Relaxed structures: I4/mmm In(110) on Fd-3m PrPt2(111)

12 cells of In(110) on 5 of PrPt2(111), with [001] along [1-21]; the film is strained by +0.8% and −2.1% in the plane and +1.7% along its normal. The learned potential PET-MAD placed the film on the substrate, for up to three pairs of terminations. DFT then relaxed up to 6 Å on each side of the interface, with the rest of the substrate held and the rest of the film rigid, and the same atoms of each slab alone.

The interface (In60Pr30Pt60), relaxed in r2SCAN+rVV10:
150
Lattice="0 9.5147 0 -13.7333 -4.7574 0 0 0 38.4" pbc="T T F"
Pr -10.988 0.01 7.079
Pr -5.495 0.01 7.079
Pr -0.001 0.01 7.079
Pr -8.241 4.767 7.079
Pr -2.748 4.767 7.079
Pt -12.339 -2.38 8.599
Pt -9.612 -2.386 8.591
Pt -13.727 0.015 8.596
Pt -8.233 0.015 8.596
Pt -2.74 0.015 8.596
Pt -12.359 2.371 8.591
Pt -9.592 2.377 8.599
Pt -6.865 2.371 8.591
Pt -4.099 2.377 8.599
Pt -1.372 2.371 8.591
Pt -10.98 4.772 8.596
Pt -5.487 4.772 8.596
Pt -6.846 7.135 8.599
Pt -4.119 7.129 8.591
Pt -1.352 7.135 8.599
Pr -10.985 0.004 10.361
Pr -5.492 0.004 10.361
Pr 0.001 0.004 10.361
Pr -8.239 4.761 10.361
Pr -2.745 4.761 10.361
Pt -8.24 -1.586 10.869
Pt -10.987 3.171 10.869
Pt -5.493 3.171 10.869
Pt 0 3.171 10.869
Pt -2.747 7.929 10.869
Pr -10.989 -3.169 11.433
Pr -8.242 1.589 11.433
Pr -2.749 1.589 11.433
Pr -5.496 6.346 11.433
Pr -0.003 6.346 11.433
Pt -12.36 -0.793 13.125
Pt -9.613 -0.793 13.125
Pt -6.867 -0.793 13.125
Pt -4.12 -0.793 13.125
Pt -10.987 1.586 13.125
Pt -5.493 1.586 13.125
Pt 0 1.586 13.125
Pt -12.36 3.965 13.125
Pt -9.613 3.965 13.125
Pt -6.867 3.965 13.125
Pt -4.12 3.964 13.125
Pt -1.373 3.965 13.125
Pt -8.24 6.343 13.125
Pt -2.747 6.343 13.125
Pt -1.373 8.722 13.125
Pr -10.996 -3.191 14.788
Pr -13.724 1.573 14.793
Pr -8.261 1.596 14.797
Pr -2.719 1.598 14.8
Pr -5.491 6.341 14.829
Pt -10.963 0.008 15.345
Pt -5.489 -0.041 15.298
Pt -0.025 0.008 15.344
Pt -8.229 4.777 15.371
Pt -2.754 4.775 15.372
Pr -8.254 -1.569 15.921
Pr -5.49 3.146 15.923
Pr -2.732 7.948 15.925
Pr -13.702 -1.589 16.038
Pr -11.007 3.162 16.037
Pt -12.36 -3.946 17.515
Pt -10.974 -1.595 17.533
Pt -12.355 0.807 17.526
Pt -6.862 0.774 17.455
Pt -4.122 0.775 17.463
Pt -0.001 7.918 17.531
Pt -5.494 -1.585 17.562
Pt -9.593 0.807 17.635
Pt -1.391 0.805 17.631
Pt -8.17 3.176 17.556
Pt -2.807 3.175 17.56
Pt -9.629 5.525 17.598
Pt -1.355 5.524 17.603
Pt -6.862 5.584 17.616
Pt -4.121 5.583 17.613
Pr -8.341 -1.771 19.306
Pr -2.636 7.745 19.316
Pr -5.485 3.406 19.352
Pr -10.427 3.289 19.546
Pr -0.556 3.296 19.555
Pt -7.934 1.486 19.792
Pt -3.035 1.484 19.801
Pt -11.277 -3.038 19.861
Pt -13.46 1.708 19.866
In -13.469 4.649 19.946
In -11.239 -0.11 19.952
In -5.489 0.054 19.961
Pt -5.49 6.627 19.991
In -7.868 3.213 21.859
In -3.123 3.179 21.893
In -9.608 5.698 21.863
In -1.394 5.713 21.887
In -9.002 0.372 22.014
In -1.95 0.359 22.015
In -7.133 -1.996 22.232
In -5.48 4.936 22.227
In -3.892 7.553 22.243
In -12.375 -2.485 22.271
In -12.341 2.276 22.259
In -5.543 1.892 23.588
In -12.852 0.019 24.083
In -9.769 2.422 24.099
In -1.195 2.435 24.106
In -11.864 4.746 24.069
In -9.988 -1.505 24.228
In -1.025 8.026 24.25
In -7.718 5.298 24.367
In -3.268 5.296 24.364
In -5.541 -1.294 24.536
In -12.415 -1.578 26.571
In -7.838 -1.577 26.571
In -10.126 0.801 26.571
In -5.549 0.801 26.571
In -0.971 0.801 26.571
In -12.415 3.18 26.571
In -7.838 3.18 26.571
In -3.26 3.18 26.571
In -10.126 5.559 26.571
In -5.549 5.559 26.571
In -0.971 5.559 26.571
In -3.26 7.937 26.571
In -12.415 -3.962 28.916
In -10.127 -1.583 28.916
In -5.549 -1.583 28.916
In -12.415 0.795 28.916
In -7.838 0.795 28.916
In -3.26 0.795 28.916
In -10.127 3.174 28.916
In -5.549 3.174 28.916
In -0.971 3.174 28.916
In -7.838 5.553 28.916
In -3.26 5.553 28.916
In -0.971 7.931 28.916
In -12.415 -1.579 31.284
In -7.837 -1.579 31.284
In -10.126 0.8 31.284
In -5.548 0.8 31.284
In -0.97 0.8 31.284
In -12.415 3.179 31.284
In -7.837 3.179 31.284
In -3.259 3.179 31.284
In -10.126 5.557 31.284
In -5.548 5.558 31.284
In -0.97 5.557 31.284
In -3.259 7.936 31.284

The strained slab of I4/mmm In(110) alone (In60), relaxed in r2SCAN+rVV10:
60
Lattice="0 9.5147 0 -13.7333 -4.7574 0 0 0 23.04" pbc="T T F"
In -12.369 -1.598 6.806
In -7.791 -1.598 6.806
In -10.08 0.78 6.806
In -5.502 0.78 6.806
In -0.924 0.78 6.806
In -12.369 3.159 6.806
In -7.791 3.159 6.806
In -3.213 3.159 6.806
In -10.08 5.538 6.806
In -5.502 5.538 6.806
In -0.924 5.538 6.806
In -3.213 7.916 6.806
In -12.369 -3.979 9.175
In -10.081 -1.6 9.175
In -5.503 -1.6 9.175
In -12.369 0.778 9.175
In -7.792 0.778 9.175
In -3.214 0.778 9.175
In -10.081 3.157 9.175
In -5.503 3.157 9.175
In -0.925 3.157 9.175
In -7.792 5.536 9.175
In -3.214 5.536 9.175
In -0.925 7.914 9.175
In -12.368 -1.599 11.52
In -7.79 -1.599 11.52
In -10.079 0.779 11.52
In -5.502 0.779 11.52
In -0.924 0.779 11.52
In -12.368 3.158 11.52
In -7.79 3.158 11.52
In -3.213 3.158 11.52
In -10.079 5.537 11.52
In -5.502 5.537 11.52
In -0.924 5.537 11.52
In -3.213 7.915 11.52
In -12.368 -3.984 13.866
In -10.08 -1.605 13.866
In -5.502 -1.605 13.866
In -12.368 0.774 13.866
In -7.791 0.774 13.866
In -3.213 0.774 13.866
In -10.08 3.152 13.866
In -5.502 3.152 13.866
In -0.924 3.152 13.866
In -7.791 5.531 13.866
In -3.213 5.531 13.866
In -0.924 7.91 13.866
In -12.368 -1.6 16.234
In -7.79 -1.6 16.234
In -10.079 0.778 16.234
In -5.501 0.778 16.234
In -0.923 0.778 16.234
In -12.368 3.157 16.234
In -7.79 3.157 16.234
In -3.212 3.157 16.234
In -10.079 5.536 16.234
In -5.501 5.536 16.234
In -0.923 5.536 16.234
In -3.212 7.914 16.234

The interface (In60Pr30Pt60), relaxed in r2SCAN+rVV10:
150
Lattice="0 9.5147 0 -13.7333 -4.7574 0 0 0 38.4" pbc="T T F"
Pt -13.72 -1.563 7.364
Pt -8.227 -1.563 7.364
Pt -10.973 3.194 7.364
Pt -5.48 3.194 7.364
Pt -2.733 7.952 7.364
Pr -10.989 -3.166 7.651
Pr -8.242 1.591 7.651
Pr -2.749 1.591 7.651
Pr -5.495 6.348 7.651
Pr -0.002 6.348 7.651
Pt -12.353 -0.802 9.588
Pt -9.608 -0.787 9.583
Pt -6.86 -0.802 9.588
Pt -4.115 -0.787 9.583
Pt -10.995 1.586 9.578
Pt -5.501 1.586 9.578
Pt -0.008 1.586 9.578
Pt -12.355 3.97 9.583
Pt -9.607 3.956 9.588
Pt -6.862 3.97 9.583
Pt -4.113 3.956 9.588
Pt -1.368 3.97 9.583
Pt -8.248 6.344 9.578
Pt -2.755 6.344 9.578
Pt -1.367 8.713 9.588
Pr -10.988 -3.172 11.192
Pr -8.241 1.585 11.192
Pr -2.748 1.585 11.192
Pr -5.494 6.342 11.192
Pr -0.001 6.342 11.192
Pt -10.987 -0.002 11.816
Pt -5.494 -0.002 11.816
Pt -8.241 4.755 11.816
Pt -2.747 4.755 11.816
Pt 0 9.512 11.816
Pr -8.244 -1.586 12.37
Pr -10.99 3.171 12.37
Pr -5.497 3.171 12.37
Pr -0.004 3.171 12.37
Pr -2.75 7.928 12.37
Pt -12.36 -3.965 14.054
Pt -10.987 -1.586 14.054
Pt -5.493 -1.586 14.054
Pt -12.36 0.793 14.054
Pt -9.613 0.793 14.054
Pt -6.867 0.793 14.054
Pt -4.12 0.793 14.054
Pt -1.373 0.793 14.054
Pt -8.24 3.172 14.054
Pt -2.747 3.172 14.054
Pt -9.613 5.55 14.054
Pt -6.867 5.55 14.054
Pt -4.12 5.55 14.054
Pt -1.373 5.55 14.054
Pt 0 7.929 14.054
Pr -8.235 -1.588 15.741
Pr -10.984 3.164 15.746
Pr -5.493 3.159 15.749
Pr -2.748 7.932 15.746
Pr 0.001 3.172 15.753
Pt -10.995 -3.166 16.277
Pt -13.727 1.587 16.274
Pt -8.245 1.592 16.278
Pt -2.742 1.583 16.285
Pt -5.493 6.338 16.268
Pr -10.983 -0.006 16.844
Pr -13.729 4.755 16.823
Pr -8.239 4.755 16.836
Pr -2.747 4.76 16.817
Pr -5.498 -0.001 16.857
Pt -12.367 -2.38 18.538
Pt -9.624 -2.379 18.524
Pt -6.87 -2.376 18.497
Pt -8.245 0.003 18.511
Pt -2.751 0.01 18.54
Pt -12.375 2.369 18.528
Pt -9.613 2.373 18.532
Pt -6.866 2.376 18.527
Pt -4.117 2.376 18.527
Pt -1.382 2.366 18.548
Pt -10.988 4.758 18.5
Pt -5.499 4.754 18.513
Pt -0.013 4.756 18.513
Pt -4.127 7.144 18.502
Pt -1.376 7.137 18.507
Pr -2.756 4.739 20.148
Pr -11.011 -0.01 20.219
Pr -0.028 0.006 20.171
Pr -8.251 4.762 20.208
Pr -5.452 0.029 20.251
In -8.223 -1.575 20.864
In -11.003 3.173 20.861
In -5.498 3.177 20.927
In -0.043 3.198 20.946
In -5.505 6.358 20.9
In -2.737 7.893 20.892
In -11.006 -3.19 20.97
In -8.235 1.599 20.959
In -0.027 6.321 21.004
In -2.748 1.633 21.103
In -11.772 1.46 23.426
In -3.689 6.195 23.404
In -12.066 -1.503 23.532
In -6.314 -1.363 23.542
In -8.985 0.093 23.538
In -0.677 1.059 23.53
In -8.967 3.208 23.539
In -6.495 4.966 23.475
In -9.229 -3.019 23.559
In -2.127 3.671 23.584
In -11.749 4.583 23.592
In -3.487 -0.085 23.654
In -5.845 1.903 23.751
In -0.899 7.362 23.807
In -12.444 -2.554 26.287
In -7.866 -2.554 26.287
In -10.155 -0.176 26.287
In -5.577 -0.176 26.287
In -0.999 -0.176 26.287
In -12.444 2.203 26.287
In -7.866 2.203 26.287
In -3.288 2.203 26.287
In -10.155 4.582 26.287
In -5.577 4.582 26.287
In -0.999 4.582 26.287
In -3.288 6.96 26.287
In -10.155 -2.56 28.633
In -12.444 -0.182 28.633
In -7.866 -0.181 28.633
In -3.288 -0.181 28.633
In -10.155 2.197 28.633
In -5.577 2.197 28.633
In -0.999 2.197 28.633
In -12.444 4.576 28.633
In -7.866 4.576 28.633
In -3.288 4.576 28.633
In -5.577 6.954 28.633
In -0.999 6.954 28.633
In -12.443 -2.555 31
In -7.865 -2.555 31
In -10.154 -0.177 31
In -5.577 -0.177 31
In -0.999 -0.177 31
In -12.443 2.202 31
In -7.865 2.202 31
In -3.288 2.202 31
In -10.154 4.581 31
In -5.577 4.581 31
In -0.999 4.581 31
In -3.288 6.959 31

The interface (In60Pr30Pt60), relaxed in r2SCAN+rVV10:
150
Lattice="0 9.5147 0 -13.7333 -4.7574 0 0 0 38.4" pbc="T T F"
Pt -12.336 -2.386 7.541
Pt -9.634 -2.388 7.542
Pt -8.24 0.033 7.546
Pt -2.747 0.033 7.546
Pt -12.381 2.37 7.542
Pt -9.589 2.371 7.541
Pt -6.888 2.37 7.542
Pt -4.096 2.371 7.541
Pt -1.394 2.37 7.542
Pt -10.987 4.79 7.546
Pt -5.494 4.79 7.546
Pt 0 4.79 7.546
Pt -6.843 7.128 7.541
Pt -4.141 7.127 7.542
Pt -1.349 7.128 7.541
Pr -10.989 0.003 8.613
Pr -5.496 0.003 8.613
Pr -0.003 0.003 8.613
Pr -8.242 4.76 8.613
Pr -2.749 4.76 8.613
Pt -8.241 -1.588 9.735
Pt -10.988 3.169 9.735
Pt -5.494 3.169 9.735
Pt -0.001 3.169 9.735
Pt -2.748 7.926 9.735
Pr -10.99 -3.171 10.219
Pr -8.243 1.587 10.219
Pr -2.75 1.587 10.219
Pr -5.497 6.344 10.219
Pr -0.004 6.344 10.219
Pt -12.36 -0.793 11.939
Pt -9.613 -0.793 11.939
Pt -6.867 -0.793 11.939
Pt -4.12 -0.793 11.939
Pt -10.987 1.586 11.939
Pt -5.493 1.586 11.939
Pt 0 1.586 11.939
Pt -12.36 3.965 11.939
Pt -9.613 3.965 11.939
Pt -6.867 3.965 11.939
Pt -4.12 3.964 11.939
Pt -1.373 3.965 11.939
Pt -8.24 6.343 11.939
Pt -2.747 6.343 11.939
Pt -1.373 8.722 11.939
Pr -10.987 -3.172 13.621
Pr -8.24 1.586 13.621
Pr -2.747 1.586 13.621
Pr -5.493 6.343 13.621
Pr 0 6.343 13.621
Pt -0.001 0.028 14.14
Pt -10.955 -0.003 14.158
Pt -5.502 0.008 14.172
Pt -8.229 4.766 14.174
Pt -2.776 4.756 14.156
Pr -10.976 3.172 14.642
Pr -0.002 3.185 14.643
Pr -2.759 7.928 14.643
Pr -8.237 -1.585 14.707
Pr -5.498 3.173 14.709
Pt -1.374 5.561 16.35
Pt -0.001 7.949 16.34
Pt -12.358 -3.954 16.404
Pt -10.996 -1.579 16.418
Pt -5.513 -1.609 16.416
Pt -12.361 0.803 16.352
Pt -6.889 0.783 16.439
Pt -4.125 0.798 16.43
Pt -1.373 0.807 16.402
Pt -8.221 3.15 16.418
Pt -2.738 3.178 16.416
Pt -6.843 5.541 16.443
Pt -9.606 5.559 16.43
Pt -9.613 0.779 16.454
Pt -4.119 5.538 16.456
Pr -13.73 -1.648 17.918
Pr -10.911 3.239 17.891
Pr -2.812 8.008 17.895
Pr -8.44 -1.631 18.075
Pr -5.308 3.106 18.075
Pt -0.005 6.413 18.544
Pt -11.022 -3.18 18.755
Pt -8.264 1.578 18.779
Pt -2.7 1.583 18.752
Pt -5.468 6.333 18.78
Pr -5.683 -0.122 19.076
Pr -13.724 4.678 19.12
Pr -8.054 4.655 19.075
Pr -11.223 0.211 19.187
Pr -2.538 4.957 19.165
In -12.332 -2.224 21.04
In -1.419 2.518 21.045
In -8.666 -0.038 21.12
In -5.084 4.716 21.13
In -0.067 6.55 21.141
In -9.732 -3.356 21.247
In -4.015 1.369 21.241
In -6.959 2.376 21.179
In -10.459 2.996 21.169
In -6.777 7.14 21.192
In -3.322 7.757 21.159
In -13.704 4.711 22.366
In -11.429 0.205 22.732
In -2.315 4.942 22.738
In -6.417 0.017 23.335
In -7.306 4.817 23.348
In -2.578 0.19 23.735
In -9.011 2.119 23.714
In -11.096 4.827 23.733
In -4.615 6.893 23.748
In -9.217 -1.839 23.811
In -4.561 2.915 23.8
In -0.005 2.762 23.906
In -13.711 2.17 24.008
In -13.716 -4.603 26.062
In -11.427 -2.225 26.062
In -6.849 -2.225 26.062
In -13.716 0.154 26.062
In -9.138 0.154 26.062
In -4.56 0.154 26.062
In -11.427 2.533 26.062
In -6.849 2.533 26.062
In -2.271 2.533 26.062
In -9.138 4.911 26.062
In -4.56 4.911 26.062
In -2.271 7.29 26.062
In -13.716 -2.23 28.408
In -9.138 -2.231 28.408
In -11.427 0.148 28.408
In -6.849 0.148 28.408
In -2.271 0.148 28.408
In -13.716 2.527 28.408
In -9.138 2.527 28.408
In -4.56 2.527 28.408
In -11.427 4.905 28.408
In -6.849 4.905 28.408
In -2.271 4.905 28.408
In -4.56 7.284 28.408
In -13.715 -4.604 30.775
In -11.426 -2.226 30.775
In -6.848 -2.226 30.775
In -13.715 0.153 30.775
In -9.137 0.153 30.775
In -4.56 0.153 30.775
In -11.426 2.532 30.775
In -6.848 2.532 30.775
In -2.271 2.532 30.775
In -9.137 4.91 30.775
In -4.56 4.91 30.775
In -2.271 7.289 30.775
